Relaxed structures from a DFT study of gaseous SnH2(AsH3); name: (arsine)dihydridotin

They can include metastable forms and fragments. An ion may have rearranged or come apart. Learned potentials proposed many of the starting structures.

The neutral form of SnH2(AsH3) (1 As, 5 H and 1 Sn atoms, singlet), relaxed in ωB97X-D3(BJ):
7
pbc="F F F"
Sn 0.745 -0.294 -1.815
H 0.404 -1.91 -1.185
H -0.974 0.033 -2.065
As 0.081 0.395 0.744
H -0.169 1.842 1.07
H 1.058 0.112 1.852
H -1.144 -0.178 1.4

The cation of SnH2(AsH3) (1 As, 5 H and 1 Sn atoms, charge +1, doublet), relaxed in ωB97X-D3(BJ):
7
pbc="F F F"
Sn -0.295 -0.382 -1.648
H -0.472 -2.056 -1.42
H -1.712 0.543 -1.792
As 0.47 0.339 0.787
H 0.735 1.801 0.932
H 1.747 -0.291 1.234
H -0.473 0.046 1.909

The anion of SnH2(AsH3) (1 As, 5 H and 1 Sn atoms, charge -1, doublet), relaxed in ωB97X-D3(BJ):
7
pbc="F F F"
Sn -2.02 -0.482 -0.165
H -2.441 -0.398 1.575
H -2.115 1.3 -0.345
As 1.243 0.037 0.217
H 2.791 0.34 0.154
H 1.053 0.582 -1.18
H 1.488 -1.38 -0.257

The neutral form of SnH(AsH3) (1 As, 4 H and 1 Sn atoms, doublet), relaxed in ωB97X-D3(BJ):
6
pbc="F F F"
Sn 2.198 -0.344 -0.354
H 2.039 0.592 1.143
As -0.499 -0.109 -0.22
H -1.343 -0.732 -1.299
H -1.251 -0.66 0.964
H -1.143 1.253 -0.234

The cation of SnH(AsH3) (1 As, 4 H and 1 Sn atoms, charge +1, singlet), relaxed in ωB97X-D3(BJ):
6
pbc="F F F"
Sn 2.031 -0.572 -0.73
H 2.264 0.331 0.755
As -0.609 -0.049 -0.136
H -1.68 -0.567 -1.042
H -1.057 -0.547 1.201
H -0.949 1.405 -0.049

The anion of SnH(AsH3) (1 As, 4 H and 1 Sn atoms, charge -1, triplet), relaxed in ωB97X-D3(BJ):
6
pbc="F F F"
Sn 2.239 -1.069 -0.613
H 2.72 0.426 0.267
As -0.877 -0.101 0.541
H -1.423 -0.891 -0.63
H -2.262 0.592 0.756
H -0.397 1.043 -0.321
